Relaxed structures from a DFT study of these cases:
- rutile TiO2 with 1 Mg for Ti and 1 interstitial Mg in 8 formula units; lowest arrangement found, stress-free
- anatase TiO2 with 1 Mg for Ti and 1 interstitial Mg in 8 formula units; lowest arrangement found, stress-free

They can include metastable forms, forms that only their symmetry keeps from distorting, and reference structures, such as a clean host or a free molecule. Many lattices were held, and may come from another functional. Learned potentials proposed many of the starting structures, and made any amorphous part.

A crystal, started in the rutile structure (2 Mg, 16 O and 7 Ti atoms), loosely relaxed in PBEsol with the lattice free:
25
Lattice="4.9272 5.1391 -0.0179 4.5351 -4.7475 -0.0266 -4.7024 -0.2016 -5.792" pbc="T T T"
O -1.379 -1.729 -5.808
Ti -0.242 -0.349 -5.809
Mg 2.461 0.095 -5.807
O 1.56 1.796 -5.812
O 1.095 -0.838 -4.583
O -0.981 0.759 -4.481
Ti 2.506 -2.447 -4.399
O 3.845 0.962 -4.427
Ti 2.34 2.624 -4.319
O 1.268 4.184 -4.332
O 1.273 -3.264 -2.92
O 3.277 -1.643 -2.945
Mg 0.048 -0.04 -2.933
Ti 5.001 0.499 -2.928
O 1.542 1.732 -2.936
O 3.51 3.376 -2.926
Ti 2.637 2.526 -1.588
Ti 2.27 -2.267 -1.501
O 5.807 -0.554 -1.466
O 3.814 0.973 -1.517
O 1.105 -0.827 -1.393
O 3.562 -3.961 -1.299
O 6.037 -3.055 -0.092
Ti 0.388 0.316 -0.07
O 3.505 3.316 -0.034

A crystal, started in the rutile structure (2 Mg, 16 O and 7 Ti atoms), loosely relaxed in PBEsol with the lattice free:
25
Lattice="4.7997 4.6315 -0.0083 4.8354 -4.6682 -0.0017 -4.811 0.0231 -5.8443" pbc="T T T"
O 1.629 1.32 -5.843
O -3.238 1.385 -5.838
O -1.479 -1.249 -5.682
Ti -0.07 -0.069 -5.743
Ti 2.514 2.193 -4.462
O 0.894 -0.959 -4.362
O -0.831 1.019 -4.379
O 3.985 1.007 -4.395
O 0.862 3.702 -4.421
Ti 2.297 -2.367 -4.317
O 3.325 -1.289 -3.1
Ti 4.748 -0.176 -3.003
O 1.634 -3.325 -2.922
Ti 0.098 0.174 -2.905
O 1.581 1.365 -2.941
O 3.221 3.343 -2.814
O 4.069 -3.611 -1.473
Mg 2.463 -1.99 -1.458
O 5.592 -0.977 -1.47
O 0.873 -0.84 -1.477
Mg 7.202 0.067 -1.466
O 3.971 0.912 -1.469
Ti 2.63 2.109 -1.463
O 8.085 -1.304 -0.133
Ti 0.127 -0.02 -0.02

A crystal, started in the rutile structure (2 Mg, 16 O and 7 Ti atoms), relaxed in PBEsol with the lattice free:
25
Lattice="4.672 4.5649 0.0178 5.4453 -5.3393 -0.0086 -5.0642 0.3699 -5.7463" pbc="T T T"
O 3.594 -1.734 -5.677
O -1.497 -1.411 -5.72
Ti 5.048 -0.409 -5.722
O 1.768 -3.601 -5.588
Ti 2.351 -2.287 -4.426
O 1.053 -1.021 -4.404
O 3.99 0.58 -4.346
Ti 2.67 1.817 -4.34
O -0.745 0.866 -4.231
O 0.324 4.028 -4.18
O 1.504 1.366 -2.982
O 3.421 2.968 -2.969
Ti -0.052 -0.254 -2.914
Mg -0.194 2.449 -2.884
O 1.665 -3.37 -2.841
O 3.513 -1.836 -2.843
Ti 5.126 -0.185 -2.835
O 4.751 -4.478 -1.558
O 5.787 -1.321 -1.528
Ti 2.358 -2.266 -1.363
O 4.07 0.559 -1.36
Mg 2.63 1.942 -1.372
O 1.048 -1.015 -1.349
Ti 4.967 -0.353 -0.057
O 6.539 0.983 -0.059

A crystal, started in the rutile structure (2 Mg, 16 O and 7 Ti atoms), relaxed in r2SCAN+rVV10 with the lattice free:
25
Lattice="4.6869 4.5944 0.0159 5.2571 -5.1635 -0.0071 -4.9774 0.2694 -5.7755" pbc="T T T"
O -1.51 -1.396 -5.761
O 3.499 -1.624 -5.708
Ti 4.982 -0.299 -5.744
O 1.699 -3.551 -5.641
Ti 2.319 -2.256 -4.453
O 0.977 -1.031 -4.407
O 3.975 0.692 -4.353
O -0.769 0.899 -4.26
Ti 2.616 1.887 -4.346
O 0.449 3.93 -4.212
O 1.507 1.331 -2.987
O 3.327 3.059 -2.972
O 1.668 -3.362 -2.864
O 3.424 -1.699 -2.863
Ti -0.116 -0.245 -2.919
Mg -0.144 2.415 -2.892
Ti 5.091 -0.085 -2.841
O 4.536 -4.274 -1.555
O 5.72 -1.241 -1.53
Ti 2.322 -2.241 -1.383
O 0.979 -1.026 -1.382
O 4.044 0.678 -1.385
Mg 2.573 2.032 -1.395
Ti 4.877 -0.248 -0.048
O 6.468 1.072 -0.046

A crystal, started in the rutile structure (2 Mg, 16 O and 7 Ti atoms), relaxed in LDA with the lattice free:
25
Lattice="4.6385 4.5435 0.0166 5.2806 -5.1856 -0.0094 -4.9641 0.3042 -5.7115" pbc="T T T"
O -1.488 -1.391 -5.692
Ti 4.964 -0.343 -5.686
O 1.712 -3.545 -5.567
O 3.509 -1.652 -5.644
Ti 2.311 -2.25 -4.397
O 0.993 -1.017 -4.367
O 3.948 0.639 -4.31
Ti 2.615 1.844 -4.305
O -0.756 0.887 -4.214
O 0.403 3.926 -4.163
O 1.485 1.318 -2.956
Ti -0.087 -0.238 -2.889
Mg -0.161 2.408 -2.862
O 3.325 3.001 -2.948
O 1.663 -3.34 -2.831
O 3.433 -1.724 -2.831
Ti 5.052 -0.127 -2.815
O 4.572 -4.307 -1.539
O 5.694 -1.268 -1.51
Ti 2.316 -2.233 -1.365
O 0.993 -1.012 -1.363
O 4.016 0.63 -1.371
Mg 2.567 1.981 -1.374
O 6.432 1.026 -0.052
Ti 4.871 -0.286 -0.05
